Relaxed structures: In0.625Al0.25Ga0.125As/In0.25Ga0.75As0.25Sb0.75 on InP(001)

Each layer is strained to the substrate's lattice, and an alloy is one quasirandom cell.

A superlattice of the two layers (Al7As32Ga21In20Sb16), relaxed in r2SCAN:
96
Lattice="8.3226 0 0 0 8.3226 0 0 0 36.8124" pbc="T T T"
In 4.173 8.287 0.609
Ga 4.218 4.191 0.66
In 8.315 8.271 0.779
Al 8.274 4.195 0.858
As 2.126 4.243 2.082
As 6.198 4.18 2.222
As 2.13 8.232 2.246
As 6.194 8.31 2.311
Al 6.216 2.094 3.63
Ga 2.114 6.204 3.614
Al 6.216 6.231 3.641
In 2.11 2.114 3.664
As 0.004 6.229 4.962
As 4.163 6.228 5.02
As 4.286 2.082 5.134
As 8.205 2.083 5.078
In 8.283 4.195 6.625
In 8.286 8.28 6.636
In 4.202 4.194 6.663
In 4.196 8.279 6.671
As 2.072 0.002 8.203
As 2.071 4.159 8.161
As 6.253 4.272 8.281
As 6.249 8.213 8.321
In 2.078 2.104 9.772
In 6.246 2.105 9.772
In 2.077 6.22 9.768
Al 6.246 6.215 9.768
As 4.271 6.166 11.247
As 8.211 6.159 11.246
As 0.002 2.162 11.367
As 4.162 2.162 11.366
Al 8.298 4.199 12.737
Ga 4.192 4.202 12.752
In 4.213 8.288 12.819
In 8.272 8.285 12.807
As 2.073 4.275 14.089
As 6.256 4.166 14.174
As 2.075 8.212 14.319
As 6.25 0.014 14.485
In 2.066 2.142 15.663
Al 6.252 2.191 15.706
Ga 2.073 6.179 15.679
Al 6.252 6.151 15.669
As 4.176 6.121 17.021
As 4.246 2.217 17.125
As 8.308 6.126 17.073
As 8.232 2.211 17.182
In 4.266 8.301 18.507
Ga 0.054 4.208 18.638
Ga 4.113 4.207 18.57
In 8.192 8.297 18.597
As 2.12 4.259 20.04
Sb 6.207 4.176 20.162
Sb 2.109 8.238 20.186
As 6.183 0 20.297
Ga 6.15 2.024 21.714
In 2.173 2.21 21.689
Ga 2.182 6.127 21.689
Ga 6.143 6.305 21.696
As 4.178 6.219 23.184
Sb 8.311 6.219 23.182
As 4.251 2.082 23.283
Sb 8.242 2.08 23.292
Ga 4.214 4.177 24.636
Ga 4.192 8.286 24.639
Ga 8.275 4.186 24.805
Ga 8.307 8.275 24.8
Sb 2.118 4.226 26.241
Sb 2.124 8.238 26.261
Sb 6.204 4.172 26.353
Sb 6.215 8.313 26.384
Ga 2.096 6.233 27.929
In 2.085 2.07 27.964
Ga 6.231 2.12 27.971
Ga 6.231 6.209 27.958
Sb 0 6.193 29.533
Sb 4.164 6.19 29.53
Sb 8.237 2.146 29.667
Sb 4.242 2.152 29.652
Ga 4.1 4.213 31.231
Ga 0.064 4.215 31.274
In 4.281 8.291 31.315
In 8.173 8.286 31.373
As 2.113 4.255 32.695
Sb 6.211 4.185 32.798
Sb 2.099 8.233 32.966
As 6.188 -0.001 33.103
Ga 6.145 2.088 34.438
In 2.168 2.255 34.409
Ga 2.181 6.07 34.4
Ga 6.143 6.249 34.429
As 4.167 6.113 35.893
Sb 8.32 6.107 35.887
As 4.245 2.199 36
Sb 8.237 2.191 36.007
